Relaxed surfaces of Zr4Zn2S (Fd-3m)

Miller indices refer to the conventional cell with roughly a = 12.9 Å. A slab's termination, or an adsorbate's site, needn't be the most stable one. Unless it was free, the lattice is the bulk crystal's, which may come from another functional.

A (111) slab (8 S, 16 Zn and 32 Zr atoms, net moment 0.3 μB), relaxed in r2SCAN with the first 21 atoms held:
56
Lattice="9.1869 0 0 -4.5935 7.9561 0 0 0 28.464" pbc="T T F"
Zr 2.297 0.813 12.313
Zr -0.444 5.561 12.313
Zr 5.038 5.561 12.313
S 0 0 12.888
S 4.593 0 12.888
S -2.297 3.978 12.888
Zr 2.297 3.978 12.888
Zr -0.444 2.396 13.463
Zr 5.038 2.396 13.463
Zr 2.297 7.143 13.463
Zn 2.297 1.999 15.001
Zn 0.583 4.968 15.001
Zn 4.011 4.968 15.001
Zr -2.297 4.491 15.338
Zr -4.149 7.7 15.338
Zr -0.444 7.7 15.338
Zn 6.89 1.326 15.477
Zr 0 2.652 16.639
Zr 4.593 2.652 16.639
S -2.297 6.63 16.639
Zr 2.297 6.63 16.639
Zn -2.297 5.027 7.689
Zn -3.685 7.432 7.689
Zn -0.908 7.432 7.689
Zr -0.139 2.572 8.032
Zr 4.732 2.572 8.032
Zr 2.297 6.79 8.032
S 6.89 1.326 8.732
Zn 2.297 3.978 8.924
Zr 2.297 1.292 9.316
Zr -0.03 5.321 9.316
Zr 4.623 5.321 9.316
Zr 5.144 0.318 10.407
Zr 8.637 0.318 10.407
Zr 6.89 3.343 10.407
Zn -2.297 6.63 10.376
Zn 0.562 2.976 10.825
Zn 4.032 2.976 10.825
Zn 2.297 5.982 10.825
Zn 2.297 3.978 17.911
Zr 2.297 0.769 18.102
Zr -0.482 5.582 18.102
Zr 5.075 5.582 18.102
Zn 5.19 0.345 18.159
Zn 8.59 0.345 18.159
Zn 6.89 3.289 18.159
Zr 0.3 2.825 19.737
Zr 4.293 2.825 19.737
Zr 2.297 6.283 19.737
Zr 6.89 1.326 20.167
Zr -2.297 4.684 20.58
Zr -3.982 7.603 20.58
Zr -0.612 7.603 20.58
S 2.297 1.543 20.763
S 0.188 5.196 20.763
S 4.406 5.196 20.763

A (110) slab (12 S, 24 Zn and 48 Zr atoms, net moment 3.2 μB), relaxed in r2SCAN with the first 28 atoms held:
84
Lattice="9.1869 0 0 0 12.9923 0 0 0 27.0662" pbc="T T F"
Zn 6.89 0.412 12.093
Zn 2.297 12.58 12.093
Zr 0.444 4.872 12.232
Zr 4.149 4.872 12.232
Zr 5.038 8.12 12.232
Zr 8.743 8.12 12.232
S 2.297 3.248 12.676
Zr 6.89 3.248 12.676
Zr 2.297 9.744 12.676
S 6.89 9.744 12.676
Zr 0.444 1.624 13.12
Zr 4.149 1.624 13.12
Zr 5.038 11.368 13.12
Zr 8.743 11.368 13.12
Zn 6.89 6.084 13.259
Zn 2.297 6.908 13.259
S 0 0 14.973
S 4.593 0 14.973
Zr 6.89 0.996 14.973
Zn 5.176 3.66 14.973
Zn 8.604 3.66 14.973
Zr 2.297 4.244 14.973
Zr 0 6.496 14.973
Zr 4.593 6.496 14.973
Zr 6.89 8.748 14.973
Zn 0.583 9.332 14.973
Zn 4.011 9.332 14.973
Zr 2.297 11.996 14.973
S 2.297 3.228 7.584
S 6.89 9.764 7.584
Zn 6.89 5.884 7.756
Zn 2.297 7.108 7.756
Zr 0.329 1.595 7.868
Zr 4.265 1.595 7.868
Zr 4.922 11.397 7.868
Zr 8.858 11.397 7.868
Zr 6.89 3.082 8.384
Zr 2.297 9.91 8.384
Zr 0.563 4.805 8.622
Zr 4.031 4.805 8.622
Zr 5.156 8.188 8.622
Zr 8.624 8.188 8.622
Zn 6.89 0.308 8.676
Zn 2.297 12.685 8.676
Zr 2.297 2.44 10.256
Zr 6.89 10.552 10.256
Zr 0 0 10.402
Zr 4.593 0 10.402
Zr 6.89 5.49 10.4
S 0 6.496 10.376
S 4.593 6.496 10.376
Zr 2.297 7.502 10.4
Zn 5.112 2.845 10.484
Zn 8.668 2.845 10.484
Zn 0.519 10.147 10.484
Zn 4.075 10.147 10.484
Zn 6.89 6.158 16.696
Zn 2.297 6.834 16.696
Zr 0.5 1.594 16.816
Zr 4.093 1.594 16.816
Zr 5.093 11.398 16.816
Zr 8.687 11.398 16.816
Zr 6.89 3.35 17.18
Zr 2.297 9.642 17.18
S 2.297 3.287 17.309
S 6.89 9.706 17.309
Zr 0.442 4.925 17.783
Zr 4.151 4.925 17.783
Zr 5.036 8.068 17.783
Zr 8.745 8.068 17.783
Zn 6.89 0.514 17.872
Zn 2.297 12.478 17.872
Zn 5.256 2.783 19.327
Zn 8.524 2.783 19.327
Zn 0.662 10.209 19.327
Zn 3.931 10.209 19.327
Zr 0 0 19.41
Zr 4.593 0 19.41
Zr 6.89 5.556 19.417
Zr 2.297 7.436 19.417
Zr 2.297 2.045 19.488
Zr 6.89 10.947 19.488
S 0 6.496 19.85
S 4.593 6.496 19.85

A (331) slab (16 S, 32 Zn and 64 Zr atoms, net moment 9.8 μB), relaxed in r2SCAN with the first 43 atoms held:
112
Lattice="9.1869 0 0 4.5935 20.0224 0 0 0 27.6329" pbc="T T F"
Zn 2.297 6.331 11.758
Zr 6.89 13.615 11.802
Zn 6.89 5.529 11.947
S 2.297 2.635 12.031
Zr 6.89 2.635 12.031
S 4.593 12.646 12.031
S 9.187 12.646 12.031
Zn 11.484 19.763 12.114
Zr 11.484 11.676 12.259
Zn 6.89 18.961 12.303
Zr 0.444 1.156 12.836
Zr 4.149 1.156 12.836
Zn 4.011 9.083 12.87
Zn 9.77 9.083 12.87
Zr 6.89 8.515 13.004
Zr 4.593 6.323 13.521
Zr 9.187 6.323 13.521
Zr 4.149 14.651 13.461
Zr 9.631 14.651 13.461
Zr 6.89 16.334 13.521
S 11.484 16.334 13.521
Zr 4.149 18.017 13.581
Zr 9.631 18.017 13.581
Zr 2.297 4.131 14.038
Zn 5.176 3.562 14.172
Zn 8.604 3.562 14.172
Zr 5.038 11.49 14.206
Zr 8.743 11.49 14.206
Zn 6.89 13.707 14.739
Zr 6.89 0.969 14.783
Zn 11.484 12.905 14.928
S 0 0 15.011
S 4.593 0 15.011
Zr 2.297 10.011 15.011
S 6.89 10.011 15.011
Zn 2.297 7.117 15.095
Zr 6.89 19.053 15.24
Zn 6.89 6.315 15.284
Zr 5.038 8.532 15.816
Zr 8.743 8.532 15.816
Zn 5.176 16.46 15.851
Zn 8.604 16.46 15.851
Zr 11.484 15.892 15.985
S 2.297 1.494 7.079
Zr 4.905 20.001 7.745
Zr 8.875 20.001 7.745
Zr 6.89 1.524 7.833
Zr 4.022 3.152 7.984
Zr 9.758 3.152 7.984
Zr 4.26 16.846 8.471
Zr 9.52 16.846 8.471
S 11.484 15.196 8.561
S 4.787 5.468 8.739
S 8.994 5.468 8.739
Zn 11.484 18.927 8.832
Zn 6.89 18.295 8.887
Zr 2.297 5.847 9.041
Zr 6.89 4.108 9.35
Zn 6.89 12.644 9.324
Zr 6.89 15.544 9.308
Zn 11.484 11.499 9.588
Zr 2.297 1.31 9.859
Zr 4.028 13.907 9.947
Zr 9.752 13.907 9.947
Zn 5.184 1.666 10.04
Zn 8.596 1.666 10.04
S 6.89 8.856 10.207
Zr 4.929 7.265 10.579
Zr 8.852 7.265 10.579
Zr 4.614 18.948 10.564
Zr 9.166 18.948 10.564
Zr 2.297 8.873 10.671
Zr 5.151 10.62 10.704
Zr 8.629 10.62 10.704
Zr 11.484 16.57 10.985
Zr 4.1 4.156 11.082
Zr 9.68 4.156 11.082
Zn 5.112 16.219 11.303
Zn 8.669 16.219 11.303
Zr 0.493 1.985 16.445
Zr 4.1 1.985 16.445
Zr 6.89 3.742 16.41
Zr 4.581 13.71 16.365
Zr 9.2 13.71 16.365
S 2.297 3.756 16.523
Zr 4.158 5.464 16.606
Zr 9.623 5.464 16.606
Zr 6.89 11.766 16.921
Zn 3.766 11.095 17.078
Zn 10.014 11.095 17.078
Zr 9.765 18.833 17.152
Zr 13.202 18.833 17.152
Zn 6.89 14.773 17.355
Zr 2.297 8.271 17.619
Zn 6.89 1.151 17.721
Zn 2.297 0.244 17.937
Zr 6.89 17.46 17.901
Zr 6.89 6.448 18.046
Zn 11.484 13.322 17.961
S 4.62 7.525 18.213
S 9.16 7.525 18.213
S 11.484 17.187 18.162
Zn 5.236 3.718 18.617
Zn 8.544 3.718 18.617
Zr 4.361 15.746 18.588
Zr 9.419 15.746 18.588
Zr 2.297 3.059 18.931
Zr 4.598 1.02 19.349
Zr 9.183 1.02 19.349
Zn 5.082 18.277 19.887
Zn 8.698 18.277 19.887
Zr 11.484 19.025 19.878

A (311) slab (12 S, 24 Zn and 48 Zr atoms, net moment 8.9 μB), relaxed in r2SCAN with the first 34 atoms held:
84
Lattice="9.1869 0 0 -4.5935 15.2348 0 0 0 26.7976" pbc="T T F"
Zr 2.297 0.425 11.417
Zn 2.297 12.455 11.463
Zr -0.444 2.368 11.639
Zr 5.038 2.368 11.639
Zn 0.583 5.364 11.711
Zn 4.011 5.364 11.711
Zr 6.89 5.115 12.24
S 0 0 12.318
S 4.593 0 12.318
S -2.297 7.617 12.318
Zr 2.297 7.617 12.318
Zr -2.297 10.119 12.397
Zn 0.583 9.871 12.925
Zn 4.011 9.871 12.925
Zr -0.444 12.867 12.997
Zr 5.038 12.867 12.997
Zn 2.297 2.78 13.173
Zr 2.297 14.81 13.219
Zn 6.89 2.429 13.918
Zr -0.444 7.327 13.977
Zr 5.038 7.327 13.977
Zr 0 4.155 14.277
Zr 4.593 4.155 14.277
S -2.297 11.772 14.277
Zr 2.297 11.772 14.277
Zr 0.444 0.983 14.577
Zr 4.149 0.983 14.577
Zn 2.297 5.881 14.635
Zr 2.297 8.735 15.335
Zn 6.89 5.53 15.38
Zr -0.444 10.678 15.556
Zr 5.038 10.678 15.556
Zn 0.583 13.674 15.629
Zn 4.011 13.674 15.629
S 0.194 6.827 7.999
S 4.4 6.827 7.999
Zr 0.427 9.38 7.972
Zr 4.166 9.38 7.972
Zr 6.89 7.17 8.1
S 2.297 14.355 8.096
Zn -3.568 12.056 8.164
Zn -1.026 12.056 8.164
Zr 2.297 11.854 8.494
Zr -2.297 14.633 8.529
Zr 6.89 1.512 8.834
Zr -0.504 4.645 9.14
Zr 5.097 4.645 9.14
Zn 0.65 1.674 9.176
Zn 3.944 1.674 9.176
Zn -2.297 9.802 9.222
Zr 2.297 6.52 9.38
Zn 2.297 9.305 10.032
Zr 0.457 14.306 9.979
Zr 4.136 14.306 9.979
S 6.89 3.45 10.354
Zr 2.297 3.549 10.46
Zr -0.484 7.8 10.529
Zr 5.078 7.8 10.529
Zr 0.047 11.061 10.468
Zr 4.546 11.061 10.468
Zn -2.297 12.849 10.694
Zr 6.89 0.745 16.118
Zr -2.297 13.463 16.09
S 0.016 8.283 16.243
S 4.577 8.283 16.243
Zr 2.297 3.265 16.254
S 2.297 0.753 16.403
Zn -0.719 3.024 16.705
Zn 5.312 3.024 16.705
Zr 0.482 5.904 16.969
Zr 4.112 5.904 16.969
Zr -2.297 7.885 16.992
Zn 2.297 11.173 17.038
Zn 2.297 13.751 17.675
Zr 0.203 0.204 17.798
Zr 4.39 0.204 17.798
Zn -2.297 10.67 17.82
Zr 6.89 4.981 18.036
Zr -0.092 12.403 18.119
Zr 4.686 12.403 18.119
S 2.297 4.762 18.335
Zr 0.644 9.354 18.358
Zr 3.95 9.354 18.358
Zn -2.297 13.919 19.028
